Relaxed structures: Ba5Al5P

One point defect at a time was put into Ba5Al5P: P-on-Al antisite (6-fold site); P vacancy; Ba vacancy (9-fold site). The perfect cell has 44 atoms. Its lattice was held, and the atoms relaxed.

A neutral P-on-Al antisite (6-fold site) in Ba5Al5P (P-6m2), 44-atom cell, relaxed in r2SCAN:
{"group": "Amm2", "cell": {"a": 11.013, "b": 11.897, "c": 20.606}, "sites": [["Al", "2b", 0.5, 0, 0.9142], ["Al", "4c", 0.3117, 0, 0.9999], ["Al", "4c", 0.353, 0, 0.4969], ["Al", "4e", 0.5, 0.1148, 0.2877], ["Al", "4e", 0.5, 0.1176, 0.795], ["Al", "4e", 0.5, 0.1238, 0.0449], ["Al", "4e", 0.5, 0.1504, 0.5518], ["Al", "4e", 0.5, 0.2446, 0.1643], ["Al", "8f", 0.3166, 0.2499, 0.2517], ["Ba", "2a", 0, 0, 0.002], ["Ba", "2a", 0, 0, 0.497], ["Ba", "4c", 0.2105, 0, 0.3352], ["Ba", "4c", 0.213, 0, 0.8352], ["Ba", "4c", 0.3052, 0, 0.1664], ["Ba", "4c", 0.3143, 0, 0.6681], ["Ba", "4d", 0, 0.2491, 0.7502], ["Ba", "8f", 0.2087, 0.2453, 0.5812], ["Ba", "8f", 0.3164, 0.2489, 0.4171], ["P", "2a", 0, 0, 0.1709], ["P", "2a", 0, 0, 0.6583], ["P", "2b", 0.5, 0, 0.3954], ["P", "4d", 0, 0.2454, 0.4188]]}

A neutral P-on-Al antisite (6-fold site) in Ba5Al5P (P-6m2), 44-atom cell, relaxed in PBEsol:
{"group": "Amm2", "cell": {"a": 10.842, "b": 11.693, "c": 20.254}, "sites": [["Al", "2b", 0.5, 0, 0.9138], ["Al", "4c", 0.3094, 0, 0], ["Al", "4c", 0.3358, 0, 0.497], ["Al", "4e", 0.5, 0.1159, 0.2897], ["Al", "4e", 0.5, 0.1184, 0.7944], ["Al", "4e", 0.5, 0.1263, 0.0444], ["Al", "4e", 0.5, 0.1427, 0.5504], ["Al", "4e", 0.5, 0.2467, 0.1643], ["Al", "8f", 0.3124, 0.2496, 0.2514], ["Ba", "2a", 0, 0, 0.002], ["Ba", "2a", 0, 0, 0.4966], ["Ba", "4c", 0.2075, 0, 0.334], ["Ba", "4c", 0.2088, 0, 0.8351], ["Ba", "4c", 0.3061, 0, 0.1666], ["Ba", "4c", 0.312, 0, 0.6678], ["Ba", "4d", 0, 0.2484, 0.7502], ["Ba", "8f", 0.2064, 0.2457, 0.5819], ["Ba", "8f", 0.3148, 0.2484, 0.4168], ["P", "2a", 0, 0, 0.1705], ["P", "2a", 0, 0, 0.6604], ["P", "2b", 0.5, 0, 0.4002], ["P", "4d", 0, 0.2487, 0.4174]]}

A neutral P-on-Al antisite (6-fold site) in Ba5Al5P (P-6m2), 44-atom cell, relaxed in r2SCAN+SOC:
{"group": "Amm2", "cell": {"a": 11.01, "b": 11.895, "c": 20.603}, "sites": [["Al", "2b", 0.5, 0, 0.5858], ["Al", "4c", 0.3118, 0, 0.5001], ["Al", "4c", 0.3525, 0, 0.0031], ["Al", "4e", 0.5, 0.1149, 0.2123], ["Al", "4e", 0.5, 0.1176, 0.705], ["Al", "4e", 0.5, 0.124, 0.4551], ["Al", "4e", 0.5, 0.1502, 0.9482], ["Al", "4e", 0.5, 0.2447, 0.3357], ["Al", "8f", 0.3164, 0.2499, 0.2483], ["Ba", "2a", 0, 0, 0.0033], ["Ba", "2a", 0, 0, 0.4982], ["Ba", "4c", 0.2108, 0, 0.1649], ["Ba", "4c", 0.2127, 0, 0.6647], ["Ba", "4c", 0.3053, 0, 0.3335], ["Ba", "4c", 0.3143, 0, 0.8319], ["Ba", "4d", 0, 0.2492, 0.7496], ["Ba", "8f", 0.2082, 0.2455, 0.9187], ["Ba", "8f", 0.3164, 0.2489, 0.0829], ["P", "2a", 0, 0, 0.3293], ["P", "2a", 0, 0, 0.842], ["P", "2b", 0.5, 0, 0.1045], ["P", "4d", 0, 0.2457, 0.0812]]}

A neutral P vacancy in Ba5Al5P (P-6m2), 44-atom cell, relaxed in r2SCAN:
{"group": "P-6m2", "cell": {"a": 11.897, "c": 11.013}, "sites": [["Al", "2h", "1/3", "2/3", 0.3203], ["Al", "3k", 0.2445, 0.489, 0.5], ["Al", "3k", 0.5073, 0.2537, 0.5], ["Al", "6m", 0.009, 0.2535, 0.5], ["Al", "6n", 0.3306, 0.1653, 0.3167], ["Ba", "1c", "1/3", "2/3", 0], ["Ba", "2g", 0, 0, 0.3143], ["Ba", "2i", "2/3", "1/3", 0.2241], ["Ba", "3j", 0.3731, 0.1865, 0], ["Ba", "6n", 0.0008, 0.5004, 0.3133], ["Ba", "6n", 0.1704, 0.3408, 0.2091], ["P", "3j", 0.0109, 0.5055, 0]]}

A neutral P vacancy in Ba5Al5P (P-6m2), 44-atom cell, relaxed in PBEsol:
{"group": "P-6m2", "cell": {"a": 11.693, "c": 10.842}, "sites": [["Al", "2h", "1/3", "2/3", 0.315], ["Al", "3k", 0.2453, 0.4907, 0.5], ["Al", "3k", 0.5069, 0.2535, 0.5], ["Al", "6m", 0.008, 0.2531, 0.5], ["Al", "6n", 0.3308, 0.1654, 0.3122], ["Ba", "1c", "1/3", "2/3", 0], ["Ba", "2g", 0, 0, 0.3134], ["Ba", "2i", "2/3", "1/3", 0.2182], ["Ba", "3j", 0.3657, 0.1828, 0], ["Ba", "6n", 0.0001, 0.5, 0.3117], ["Ba", "6n", 0.1712, 0.3424, 0.2081], ["P", "3j", 0.0084, 0.5042, 0]]}

A neutral P vacancy in Ba5Al5P (P-6m2), 44-atom cell, relaxed in r2SCAN+SOC:
{"group": "P-6m2", "cell": {"a": 11.895, "c": 11.01}, "sites": [["Al", "2i", "2/3", "1/3", 0.3202], ["Al", "3k", 0.0797, 0.1595, 0.5], ["Al", "3k", 0.5778, 0.1556, 0.5], ["Al", "6m", 0.0799, 0.4222, 0.5], ["Al", "6n", 0.168, 0.3361, 0.3164], ["Ba", "1e", "2/3", "1/3", 0], ["Ba", "2g", 0, 0, 0.2238], ["Ba", "2h", "1/3", "2/3", 0.3143], ["Ba", "3j", 0.147, 0.294, 0], ["Ba", "6n", 0.3341, 0.1671, 0.3134], ["Ba", "6n", 0.5039, 0.0077, 0.2085], ["P", "3j", 0.3442, 0.1721, 0]]}

A neutral Ba vacancy (9-fold site) in Ba5Al5P (P-6m2), 44-atom cell, relaxed in r2SCAN:
{"group": "P3m1", "cell": {"a": 11.897, "c": 11.013}, "sites": [["Al", "1b", "1/3", "2/3", 0.3235], ["Al", "1b", "1/3", "2/3", 0.6842], ["Al", "3d", 0.2455, 0.491, 0.5034], ["Al", "3d", 0.3271, 0.1636, 0.6749], ["Al", "3d", 0.3324, 0.1662, 0.3159], ["Al", "3d", 0.5081, 0.2541, 0.4985], ["Al", "6e", 0.0104, 0.2561, 0.4963], ["Ba", "1a", 0, 0, 0.3058], ["Ba", "1a", 0, 0, 0.6862], ["Ba", "1b", "1/3", "2/3", 0.0012], ["Ba", "1c", "2/3", "1/3", 0.2167], ["Ba", "3d", 0.0012, 0.5006, 0.3171], ["Ba", "3d", 0.1663, 0.3327, 0.7883], ["Ba", "3d", 0.1685, 0.3369, 0.2015], ["Ba", "3d", 0.3521, 0.176, 0.994], ["Ba", "3d", 0.5108, 0.0216, 0.7], ["P", "1a", 0, 0, 0.9965], ["P", "3d", 0.0118, 0.5059, 0.0112]]}

A neutral Ba vacancy (9-fold site) in Ba5Al5P (P-6m2), 44-atom cell, relaxed in PBEsol:
{"group": "P3m1", "cell": {"a": 11.693, "c": 10.842}, "sites": [["Al", "1c", "2/3", "1/3", 0.3101], ["Al", "1c", "2/3", "1/3", 0.681], ["Al", "3d", 0.0797, 0.1594, 0.5015], ["Al", "3d", 0.1671, 0.3341, 0.6892], ["Al", "3d", 0.1697, 0.3395, 0.3202], ["Al", "3d", 0.5794, 0.1588, 0.4958], ["Al", "6e", 0.078, 0.4207, 0.5037], ["Ba", "1a", 0, 0, 0.7866], ["Ba", "1b", "1/3", "2/3", 0.3142], ["Ba", "1b", "1/3", "2/3", 0.6952], ["Ba", "1c", "2/3", "1/3", 0.9982], ["Ba", "3d", 0.0024, 0.5012, 0.2083], ["Ba", "3d", 0.1568, 0.3136, 0.0059], ["Ba", "3d", 0.3139, 0.157, 0.3002], ["Ba", "3d", 0.3347, 0.1673, 0.6834], ["Ba", "3d", 0.5017, 0.0035, 0.801], ["P", "1b", "1/3", "2/3", 0.0049], ["P", "3d", 0.3448, 0.1724, 0.988]]}

A neutral Ba vacancy (9-fold site) in Ba5Al5P (P-6m2), 44-atom cell, relaxed in r2SCAN+SOC:
{"group": "P3m1", "cell": {"a": 11.895, "c": 11.01}, "sites": [["Al", "1b", "1/3", "2/3", 0.3157], ["Al", "1b", "1/3", "2/3", 0.6765], ["Al", "3d", 0.2455, 0.491, 0.4965], ["Al", "3d", 0.3271, 0.1635, 0.325], ["Al", "3d", 0.3325, 0.1662, 0.6842], ["Al", "3d", 0.5082, 0.2541, 0.5014], ["Al", "6e", 0.0105, 0.256, 0.5037], ["Ba", "1a", 0, 0, 0.3137], ["Ba", "1a", 0, 0, 0.6942], ["Ba", "1b", "1/3", "2/3", 0.9988], ["Ba", "1c", "2/3", "1/3", 0.7833], ["Ba", "3d", 0.0012, 0.5006, 0.6829], ["Ba", "3d", 0.1663, 0.3327, 0.2116], ["Ba", "3d", 0.1684, 0.3368, 0.7986], ["Ba", "3d", 0.3523, 0.1762, 0.006], ["Ba", "3d", 0.5109, 0.0217, 0.3], ["P", "1a", 0, 0, 0.0034], ["P", "3d", 0.0119, 0.5059, 0.9888]]}
